Relaxed crystal structures

YBiCl6 (P-6), relaxed in r2SCAN+rVV10:
{"group": "P-6", "cell": {"a": 7.437, "c": 4.049}, "sites": [["Y", "1c", "1/3", "2/3", 0], ["Bi", "1f", "2/3", "1/3", 0.5], ["Cl", "3j", 0.3839, 0.2997, 0], ["Cl", "3k", 0.6066, 0.7021, 0.5]]}

YBiCl6 (P-6), relaxed in r2SCAN:
{"group": "P-6", "cell": {"a": 7.637, "c": 3.985}, "sites": [["Y", "1c", "1/3", "2/3", 0], ["Bi", "1f", "2/3", "1/3", 0.5], ["Cl", "3j", 0.3896, 0.3003, 0], ["Cl", "3k", 0.6007, 0.7014, 0.5]]}

BiScCl6 (P-6), relaxed in r2SCAN+rVV10:
{"group": "P-6", "cell": {"a": 8.241, "c": 3.563}, "sites": [["Sc", "1c", "1/3", "2/3", 0], ["Bi", "1f", "2/3", "1/3", 0.5], ["Cl", "3j", 0.3909, 0.2765, 0], ["Cl", "3k", 0.5718, 0.7003, 0.5]]}

YBiCl6 (P21/m), relaxed in r2SCAN+rVV10:
{"group": "P2_1/m", "cell": {"a": 6.987, "b": 9.024, "c": 6.108, "beta": 89.89}, "sites": [["Y", "2e", 0.3826, 0.25, 0.0429], ["Bi", "2e", 0.8864, 0.25, 0.4518], ["Cl", "2e", 0.5308, 0.25, 0.6489], ["Cl", "2e", 0.039, 0.25, 0.8552], ["Cl", "4f", 0.1754, 0.0682, 0.3294], ["Cl", "4f", 0.6656, 0.0669, 0.1613]]}

NaBiCl4 (I41/a), relaxed in r2SCAN+rVV10:
{"group": "I4_1/a", "origin": 1, "cell": {"a": 6.734, "c": 13.451}, "sites": [["Na", "4a", 0, 0, 0], ["Bi", "4b", 0, 0, 0.5], ["Cl", "16f", 0.2723, 0.2103, 0.0954]]}

AgBiCl4 (I41/a), relaxed in r2SCAN+rVV10:
{"group": "I4_1/a", "origin": 1, "cell": {"a": 6.709, "c": 13.37}, "sites": [["Ag", "4a", 0, 0, 0], ["Bi", "4b", 0, 0, 0.5], ["Cl", "16f", 0.2833, 0.1852, 0.0865]]}

YBiCl6 (P-3), relaxed in r2SCAN+rVV10:
{"group": "P-3", "cell": {"a": 7.437, "c": 8.106}, "sites": [["Y", "2d", "1/3", "2/3", 0.1245], ["Bi", "2d", "1/3", "2/3", 0.626], ["Cl", "6g", 0.3896, 0.3008, 0.1199], ["Cl", "6g", 0.3887, 0.2955, 0.6304]]}

NaCaBiCl6 (Imm2), relaxed in r2SCAN+rVV10:
{"group": "Imm2", "cell": {"a": 4.8, "b": 6.715, "c": 13.958}, "sites": [["Bi", "2a", 0, 0, 0], ["Ca", "2a", 0, 0, 0.3243], ["Na", "2a", 0, 0, 0.6651], ["Cl", "4d", 0, 0.2452, 0.1582], ["Cl", "4d", 0, 0.2571, 0.4927], ["Cl", "4d", 0, 0.2547, 0.8326]]}

CaBiOCl3 (Cmmm), relaxed in r2SCAN+rVV10:
{"group": "Cmmm", "cell": {"a": 9.252, "b": 9.306, "c": 6.591}, "sites": [["Ca", "4g", 0.2634, 0, 0], ["Bi", "4j", 0, 0.1796, 0.5], ["O", "4k", 0, 0, 0.2922], ["Cl", "4l", 0, 0.5, 0.2484], ["Cl", "8m", 0.25, 0.25, 0.2452]]}

CaLaOCl3 (Cmmm), relaxed in r2SCAN+rVV10:
{"group": "Cmmm", "cell": {"a": 10.33, "b": 8.302, "c": 6.445}, "sites": [["Ca", "4g", 0.165, 0, 0], ["La", "4j", 0, 0.2189, 0.5], ["O", "4k", 0, 0, 0.2585], ["Cl", "4l", 0, 0.5, 0.2414], ["Cl", "8m", 0.25, 0.25, 0.2548]]}

BiCmCl6 (P-3), relaxed in r2SCAN+rVV10:
{"group": "P-3", "cell": {"a": 7.417, "c": 8.312}, "sites": [["Cm", "2d", "1/3", "2/3", 0.1243], ["Bi", "2d", "1/3", "2/3", 0.6223], ["Cl", "6g", 0.387, 0.3005, 0.1246], ["Cl", "6g", 0.3868, 0.2971, 0.6256]]}
